Relaxed structures: Mn3AlB4

Biaxial strain was applied to Mn3AlB4 in the (001) plane. Positive strain is tensile. Indices refer to the conventional cell of the ordered crystal (Pmmm). The atoms and the rest of the lattice relaxed, so that the only stress is the imposed one.

Mn3AlB4 (Pmmm), spin-polarized, relaxed in LDA (GPAW):
{"group": "Pmmm", "cell": {"a": 2.774, "b": 2.896, "c": 8.029}, "sites": [["Al", "1d", 0.5, 0, 0.5], ["B", "2s", 0.5, 0, 0.221], ["B", "2t", 0.5, 0.5, 0.1068], ["Mn", "1a", 0, 0, 0], ["Mn", "2r", 0, 0.5, 0.3033]]}

Mn3AlB4 (Pmmm), spin-polarized, relaxed in r2SCAN+rVV10 (VASP) (doubtful):
{"group": "Pmmm", "cell": {"a": 2.94, "b": 2.972, "c": 8.113}, "sites": [["Al", "1g", 0, 0.5, 0.5], ["B", "2r", 0, 0.5, 0.2216], ["B", "2t", 0.5, 0.5, 0.1068], ["Mn", "1a", 0, 0, 0], ["Mn", "2s", 0.5, 0, 0.299]]}

Mn3AlB4 (Pmmm), -2% biaxial strain in the (001) plane, spin-polarized, relaxed in PBEsol (VASP):
{"group": "Pmmm", "cell": {"a": 2.739, "b": 2.859, "c": 8.229}, "sites": [["Al", "1d", 0.5, 0, 0.5], ["B", "2s", 0.5, 0, 0.2212], ["B", "2t", 0.5, 0.5, 0.1058], ["Mn", "1a", 0, 0, 0], ["Mn", "2r", 0, 0.5, 0.3025]]}

Mn3AlB4 (Pmmm), -2% biaxial strain in the (001) plane, spin-polarized, relaxed in r2SCAN+rVV10 (VASP) (doubtful):
{"group": "Pmmm", "cell": {"a": 2.881, "b": 2.912, "c": 8.201}, "sites": [["Al", "1g", 0, 0.5, 0.5], ["B", "2r", 0, 0.5, 0.2218], ["B", "2t", 0.5, 0.5, 0.1059], ["Mn", "1a", 0, 0, 0], ["Mn", "2s", 0.5, 0, 0.2986]]}

Mn3AlB4 (Pmmm), -1% biaxial strain in the (001) plane, spin-polarized, relaxed in PBEsol (VASP):
{"group": "Pmmm", "cell": {"a": 2.767, "b": 2.888, "c": 8.164}, "sites": [["Al", "1d", 0.5, 0, 0.5], ["B", "2s", 0.5, 0, 0.2211], ["B", "2t", 0.5, 0.5, 0.1062], ["Mn", "1a", 0, 0, 0], ["Mn", "2r", 0, 0.5, 0.3032]]}

Mn3AlB4 (Pmmm), -1% biaxial strain in the (001) plane, spin-polarized, relaxed in r2SCAN+rVV10 (VASP) (doubtful):
{"group": "Pmmm", "cell": {"a": 2.911, "b": 2.942, "c": 8.157}, "sites": [["Al", "1g", 0, 0.5, 0.5], ["B", "2r", 0, 0.5, 0.2216], ["B", "2t", 0.5, 0.5, 0.1064], ["Mn", "1a", 0, 0, 0], ["Mn", "2s", 0.5, 0, 0.299]]}

Mn3AlB4 (Pmmm), +1% biaxial strain in the (001) plane, spin-polarized, relaxed in PBEsol (VASP):
{"group": "Pmmm", "cell": {"a": 2.823, "b": 2.946, "c": 8.052}, "sites": [["Al", "1d", 0.5, 0, 0.5], ["B", "2s", 0.5, 0, 0.2206], ["B", "2t", 0.5, 0.5, 0.1071], ["Mn", "1a", 0, 0, 0], ["Mn", "2r", 0, 0.5, 0.304]]}

Mn3AlB4 (Pmmm), +1% biaxial strain in the (001) plane, spin-polarized, relaxed in r2SCAN+rVV10 (VASP) (doubtful):
{"group": "Pmmm", "cell": {"a": 2.969, "b": 3.002, "c": 8.07}, "sites": [["Al", "1g", 0, 0.5, 0.5], ["B", "2r", 0, 0.5, 0.2214], ["B", "2t", 0.5, 0.5, 0.1073], ["Mn", "1a", 0, 0, 0], ["Mn", "2s", 0.5, 0, 0.2989]]}

Mn3AlB4 (Pmmm), +2% biaxial strain in the (001) plane, spin-polarized, relaxed in PBEsol (VASP):
{"group": "Pmmm", "cell": {"a": 2.851, "b": 2.975, "c": 8.003}, "sites": [["Al", "1d", 0.5, 0, 0.5], ["B", "2s", 0.5, 0, 0.2203], ["B", "2t", 0.5, 0.5, 0.1076], ["Mn", "1a", 0, 0, 0], ["Mn", "2r", 0, 0.5, 0.3038]]}

Mn3AlB4 (Pmmm), +2% biaxial strain in the (001) plane, spin-polarized, relaxed in LDA (GPAW):
{"group": "Pmmm", "cell": {"a": 2.829, "b": 2.954, "c": 7.915}, "sites": [["Al", "1d", 0.5, 0, 0.5], ["B", "2s", 0.5, 0, 0.2205], ["B", "2t", 0.5, 0.5, 0.1078], ["Mn", "1a", 0, 0, 0], ["Mn", "2r", 0, 0.5, 0.3033]]}

Mn3AlB4 (Pmmm), +2% biaxial strain in the (001) plane, spin-polarized, relaxed in r2SCAN+rVV10 (VASP) (doubtful):
{"group": "Pmmm", "cell": {"a": 2.999, "b": 3.031, "c": 8.029}, "sites": [["Al", "1g", 0, 0.5, 0.5], ["B", "2r", 0, 0.5, 0.221], ["B", "2t", 0.5, 0.5, 0.1078], ["Mn", "1a", 0, 0, 0], ["Mn", "2s", 0.5, 0, 0.2995]]}

Mn3AlB4 (Pmmm), +2% biaxial strain in the (001) plane, other dimensions held, spin-polarized, relaxed in PBEsol (VASP):
{"group": "Pmmm", "cell": {"a": 2.851, "b": 2.975, "c": 8.106}, "sites": [["Al", "1d", 0.5, 0, 0.5], ["B", "2s", 0.5, 0, 0.2198], ["B", "2t", 0.5, 0.5, 0.107], ["Mn", "1a", 0, 0, 0], ["Mn", "2r", 0, 0.5, 0.3022]]}

Mn3AlB4 (Pmmm), +2% biaxial strain in the (001) plane, other dimensions held, spin-polarized, relaxed in r2SCAN+rVV10 (VASP) (doubtful):
{"group": "Pmmm", "cell": {"a": 2.999, "b": 3.031, "c": 8.113}, "sites": [["Al", "1g", 0, 0.5, 0.5], ["B", "2r", 0, 0.5, 0.2203], ["B", "2t", 0.5, 0.5, 0.1073], ["Mn", "1a", 0, 0, 0], ["Mn", "2s", 0.5, 0, 0.298]]}
